Relaxed structures: In0.25Ga0.75N/GaN on GaN(0001)

Each layer is strained to the substrate's lattice, and an alloy is one quasirandom cell.

A superlattice of the two layers (Ga41In7N48), relaxed in r2SCAN:
96
Lattice="6.364 0 0 -3.182 5.5114 0 0 0 31.7659" pbc="T T T"
N 0.021 1.75 0.611
N 1.682 4.649 0.638
N -1.656 4.66 0.611
N 3.185 1.84 0.7
Ga 1.578 0.915 1.342
Ga 4.808 0.932 1.309
Ga 3.209 3.701 1.301
In 0 3.676 1.407
N 4.895 0.99 3.236
N 3.302 3.747 3.224
N 1.509 0.878 3.317
N -0.068 3.637 3.519
Ga 0.011 1.825 4.09
In 3.202 1.855 4.063
Ga -1.602 4.613 4.075
In 1.653 4.626 4.127
N -0.002 1.832 6.087
N -1.61 4.602 6.057
N 3.19 1.858 6.189
N 1.611 4.602 6.238
Ga -0.017 3.69 6.743
Ga 1.599 0.914 6.752
Ga 4.769 0.933 6.809
Ga 3.203 3.684 6.83
N 1.689 0.874 8.679
N 4.685 0.889 8.728
N -0.008 3.789 8.689
N 3.191 3.673 8.782
In 0.018 1.847 9.445
Ga 3.177 1.83 9.433
Ga -1.587 4.616 9.398
Ga 1.59 4.609 9.39
N 1.67 4.644 11.346
N -1.663 4.658 11.335
N 3.173 1.828 11.425
N 0.016 1.751 11.53
Ga 3.196 3.693 12.031
Ga 1.589 0.896 12.133
Ga 4.778 0.911 12.088
In -0.008 3.711 12.193
N 4.857 0.954 14.016
N 3.285 3.725 13.974
N 1.51 0.846 14.101
N -0.084 3.619 14.299
Ga -0.008 1.795 14.831
In 3.185 1.841 14.856
Ga -1.62 4.586 14.855
In 1.64 4.597 14.911
N -0.021 1.802 16.825
N -1.627 4.577 16.838
N 3.168 1.824 16.986
N 1.583 4.578 17.023
Ga 1.558 0.893 17.538
Ga -0.039 3.642 17.514
Ga 4.771 0.914 17.585
Ga 3.182 3.662 17.596
N 1.569 0.901 19.488
N 4.764 0.912 19.519
N -0.027 3.653 19.474
N 3.176 3.663 19.526
Ga -0.012 1.827 20.148
Ga 3.163 1.821 20.141
Ga -1.6 4.581 20.149
Ga 1.568 4.576 20.127
N -0.006 1.83 22.087
N 3.17 1.826 22.083
N -1.597 4.585 22.087
N 1.578 4.582 22.074
Ga 1.583 0.91 22.728
Ga 4.764 0.907 22.718
Ga -0.007 3.666 22.728
Ga 3.171 3.666 22.717
N 1.587 0.914 24.669
N 4.771 0.913 24.661
N -0.003 3.671 24.668
N 3.178 3.672 24.66
Ga -0.004 1.834 25.308
Ga 3.181 1.835 25.3
Ga -1.594 4.588 25.308
Ga 1.589 4.589 25.308
N 3.187 1.84 27.238
N 0.002 1.84 27.251
N -1.588 4.593 27.251
N 1.594 4.594 27.251
Ga 1.6 0.923 27.879
Ga 4.772 0.922 27.888
Ga 0.004 3.677 27.896
Ga 3.185 3.672 27.889
N 1.609 0.93 29.815
N 4.773 0.928 29.829
N 0.01 3.681 29.845
N 3.189 3.672 29.83
Ga 0.013 1.83 30.456
Ga 3.186 1.841 30.496
Ga -1.591 4.611 30.456
Ga 1.608 4.605 30.473
